Relaxed point defects in BeCdTe2 (I-42d)

Each is one defect in a periodic cell, named by the atoms that it adds and removes. Nearby atoms may have rearranged, and its site needn't be the most stable one. Unless it was free, the lattice is the bulk crystal's, which may come from another functional.

One Be vacancy (Be15Cd16Te32), relaxed in r2SCAN:
63
Lattice="-12.338 0 0 0 -12.338 0 18.507 18.507 11.8488" pbc="T T T"
Be -6.169 -6.169 0
Be -6.169 0 0.005
Cd -9.31 -9.3 0.062
Cd -3.028 -3.038 0.062
Te -7.401 -7.72 1.477
Te -1.237 -7.722 1.468
Te -4.937 -4.618 1.477
Te 1.237 -4.616 1.468
Te -7.427 -1.537 1.48
Te -1.156 -1.527 1.5
Te -4.911 1.537 1.48
Te 1.156 1.527 1.5
Cd -3.089 -6.182 2.941
Cd 3.089 -6.156 2.941
Cd -3.04 -0.046 2.927
Cd 3.04 0.046 2.927
Be -6.182 -3.078 2.957
Be -0.022 -3.088 2.976
Be -6.156 3.078 2.957
Be 0.022 3.088 2.976
Te 4.628 -4.319 4.449
Te 1.55 -1.854 4.443
Te -4.636 -1.848 4.439
Te 4.636 1.848 4.439
Te -1.55 1.854 4.443
Te -4.628 4.319 4.449
Te -1.559 -4.335 4.452
Te 1.559 4.335 4.452
Be 3.087 -3.074 5.929
Be 9.243 -3.082 5.92
Cd 0 0 5.904
Cd 6.169 0 5.924
Be 3.095 3.082 5.92
Be 9.251 3.074 5.929
Cd 0 6.169 5.924
Cd 6.169 6.169 5.944
Te 1.85 1.541 7.4
Te 8.017 1.533 7.41
Te 4.315 4.619 7.406
Te 10.504 4.61 7.397
Te 1.833 7.728 7.397
Te 8.023 7.719 7.406
Te 4.321 10.805 7.41
Te 10.488 10.797 7.4
Cd 6.215 3.129 8.922
Cd 12.351 3.08 8.907
Be 9.257 6.147 8.873
Be 3.081 6.191 8.873
Cd 6.123 9.209 8.922
Cd 12.325 9.258 8.907
Be 9.247 12.325 8.892
Be 3.091 12.351 8.892
Te 7.696 5.013 10.349
Te 4.642 7.325 10.349
Te 13.891 4.932 10.38
Te 10.785 7.406 10.38
Te 7.706 11.08 10.369
Te 13.888 11.106 10.372
Te 4.632 13.596 10.369
Te 10.787 13.57 10.372
Cd 15.469 9.197 11.787
Be 6.169 12.338 11.844
Cd 9.207 15.479 11.787
